Relaxed structures from a DFT study of cyclo[CCCHCHCH] adsorbed on Mo/N-terminated β-Mo2N(001)

They can include metastable forms and reference structures, such as a clean host or a free molecule. Learned potentials proposed many of the starting structures, and made any amorphous part.

A slab (C5H3Mo72N36), relaxed in rev-vdW-DF2 with the first 72 atoms held:
116
Lattice="12.0037 0 0 -3.0009 9.0027 0 0 0 27.5" pbc="T T F"
Mo 1.511 1.5 6
Mo 7.512 1.5 6
Mo -1.49 4.501 6
Mo 4.511 4.501 6
Mo 1.51 7.502 6
Mo 7.512 7.502 6
N 0.01 0 6.094
N 6.012 0 6.094
N 3.011 3.001 6.094
N 9.013 3.001 6.094
N 0.01 6.002 6.094
N 6.012 6.002 6.094
Mo 4.511 1.5 6.189
Mo 10.513 1.5 6.189
Mo 1.511 4.501 6.189
Mo 7.512 4.501 6.189
Mo -1.49 7.502 6.189
Mo 4.511 7.502 6.189
Mo 3.011 0 7.997
Mo 9.013 0 7.997
Mo 0.01 3.001 7.997
Mo 6.012 3.001 7.997
Mo 3.011 6.002 7.997
Mo 9.013 6.002 7.997
N 1.511 1.5 8.091
N 7.512 1.5 8.091
N -1.49 4.501 8.091
N 4.511 4.501 8.091
N 1.51 7.502 8.091
N 7.512 7.502 8.091
Mo 0.01 0 8.185
Mo 6.012 0 8.185
Mo 3.011 3.001 8.185
Mo 9.013 3.001 8.185
Mo 0.01 6.002 8.185
Mo 6.012 6.002 8.185
Mo 4.511 1.5 9.993
Mo 10.513 1.5 9.993
Mo 1.511 4.501 9.993
Mo 7.512 4.501 9.993
Mo -1.49 7.502 9.993
Mo 4.511 7.502 9.993
N 3.011 0 10.088
N 9.013 0 10.088
N 0.01 3.001 10.088
N 6.012 3.001 10.088
N 3.011 6.002 10.088
N 9.013 6.002 10.088
Mo 1.511 1.5 10.182
Mo 7.512 1.5 10.182
Mo -1.49 4.501 10.182
Mo 4.511 4.501 10.182
Mo 1.51 7.502 10.182
Mo 7.512 7.502 10.182
Mo 0.01 0 11.99
Mo 6.012 0 11.99
Mo 3.011 3.001 11.99
Mo 9.013 3.001 11.99
Mo 0.01 6.002 11.99
Mo 6.012 6.002 11.99
N 4.511 1.5 12.084
N 10.513 1.5 12.084
N 1.511 4.501 12.084
N 7.512 4.501 12.084
N -1.49 7.502 12.084
N 4.511 7.502 12.084
Mo 3.011 0 12.178
Mo 9.013 0 12.178
Mo 0.01 3.001 12.178
Mo 6.012 3.001 12.178
Mo 3.011 6.002 12.178
Mo 9.013 6.002 12.178
N 3.017 2.987 14.042
N -0.002 6.012 14.037
N 0.003 0.001 14.057
N 9.013 2.997 14.051
Mo -1.488 4.523 14.116
N 6.008 5.992 14.056
N 3.024 8.978 14.061
Mo 1.538 1.507 14.163
Mo 4.51 1.468 14.245
Mo 7.523 1.492 14.158
Mo 10.455 1.452 14.236
Mo 1.506 4.5 14.231
Mo 4.493 4.495 14.158
Mo 1.493 7.478 14.18
Mo 7.497 7.519 14.155
Mo 7.512 4.498 14.26
Mo -1.48 7.52 14.272
Mo 4.548 7.52 14.256
Mo 0.019 0.021 16.047
Mo 3.004 0.025 16.006
Mo 6.007 2.984 15.974
Mo 8.981 2.975 16.046
Mo 0.029 3.091 16.049
Mo 8.986 6.013 15.971
Mo 6.002 8.998 15.984
Mo 6.021 0.029 16.051
Mo 3.005 3.081 16.12
Mo 0.097 5.95 16.128
Mo 2.965 5.948 16.084
Mo 6.074 6.022 16.051
N 10.416 4.535 16.224
N 1.522 1.512 16.314
N 4.616 4.517 16.28
N 1.513 7.553 16.3
N 7.521 7.555 16.347
N 7.514 1.488 16.355
C 0.73 4.272 17.634
C 2.191 4.298 17.619
C 2.627 5.433 18.419
C 0.296 5.392 18.454
H -0.71 5.559 18.845
H 3.629 5.599 18.819
C 1.457 6.049 18.941
H 1.45 6.891 19.635

A slab (C5H3Mo72N36), relaxed in rev-vdW-DF2 with the first 72 atoms held:
116
Lattice="12.0037 0 0 -3.0009 9.0027 0 0 0 27.5" pbc="T T F"
Mo 1.511 1.5 6
Mo 7.512 1.5 6
Mo -1.49 4.501 6
Mo 4.511 4.501 6
Mo 1.51 7.502 6
Mo 7.512 7.502 6
N 0.01 0 6.094
N 6.012 0 6.094
N 3.011 3.001 6.094
N 9.013 3.001 6.094
N 0.01 6.002 6.094
N 6.012 6.002 6.094
Mo 4.511 1.5 6.189
Mo 10.513 1.5 6.189
Mo 1.511 4.501 6.189
Mo 7.512 4.501 6.189
Mo -1.49 7.502 6.189
Mo 4.511 7.502 6.189
Mo 3.011 0 7.997
Mo 9.013 0 7.997
Mo 0.01 3.001 7.997
Mo 6.012 3.001 7.997
Mo 3.011 6.002 7.997
Mo 9.013 6.002 7.997
N 1.511 1.5 8.091
N 7.512 1.5 8.091
N -1.49 4.501 8.091
N 4.511 4.501 8.091
N 1.51 7.502 8.091
N 7.512 7.502 8.091
Mo 0.01 0 8.185
Mo 6.012 0 8.185
Mo 3.011 3.001 8.185
Mo 9.013 3.001 8.185
Mo 0.01 6.002 8.185
Mo 6.012 6.002 8.185
Mo 4.511 1.5 9.993
Mo 10.513 1.5 9.993
Mo 1.511 4.501 9.993
Mo 7.512 4.501 9.993
Mo -1.49 7.502 9.993
Mo 4.511 7.502 9.993
N 3.011 0 10.088
N 9.013 0 10.088
N 0.01 3.001 10.088
N 6.012 3.001 10.088
N 3.011 6.002 10.088
N 9.013 6.002 10.088
Mo 1.511 1.5 10.182
Mo 7.512 1.5 10.182
Mo -1.49 4.501 10.182
Mo 4.511 4.501 10.182
Mo 1.51 7.502 10.182
Mo 7.512 7.502 10.182
Mo 0.01 0 11.99
Mo 6.012 0 11.99
Mo 3.011 3.001 11.99
Mo 9.013 3.001 11.99
Mo 0.01 6.002 11.99
Mo 6.012 6.002 11.99
N 4.511 1.5 12.084
N 10.513 1.5 12.084
N 1.511 4.501 12.084
N 7.512 4.501 12.084
N -1.49 7.502 12.084
N 4.511 7.502 12.084
Mo 3.011 0 12.178
Mo 9.013 0 12.178
Mo 0.01 3.001 12.178
Mo 6.012 3.001 12.178
Mo 3.011 6.002 12.178
Mo 9.013 6.002 12.178
Mo 7.532 1.497 13.961
N 9.026 3.005 14.046
N -0.016 6.004 14.046
Mo 1.509 7.482 14.025
N 0.013 0.006 14.061
N 3 3.013 14.051
Mo 4.463 4.519 14.145
N 6.02 6.001 14.052
N 6.019 0 14.193
Mo 1.52 1.518 14.166
Mo 4.546 1.481 14.227
Mo -1.504 4.508 14.172
Mo 1.529 4.519 14.238
Mo 7.575 4.552 14.235
Mo 7.524 7.488 14.165
Mo 10.52 1.495 14.252
Mo -1.534 7.473 14.252
Mo 4.465 7.504 14.275
Mo 9 0.005 15.939
Mo 6.058 2.985 15.927
Mo 0.011 8.998 15.933
N 7.573 1.481 16.023
Mo 0.037 2.996 15.974
Mo 9.084 3.034 16.042
Mo -0.023 5.941 16.038
Mo 3.033 6 15.973
Mo 6.003 5.996 16.033
Mo 9.022 6.014 15.982
Mo 3.084 2.885 16.11
N 1.512 7.437 16.105
Mo 8.953 8.987 16.051
N 1.461 1.47 16.297
N 4.512 4.497 16.281
N 7.497 7.467 16.343
Mo 5.779 0.143 16.442
N -1.483 4.498 16.374
C 4.223 1.726 17.596
C 5.642 2.031 17.745
C 4.081 0.395 18.14
H 0.141 8.809 18.229
C 6.285 0.956 18.475
C 2.326 8.921 18.685
H 7.322 0.939 18.808
H 2.467 7.984 19.222
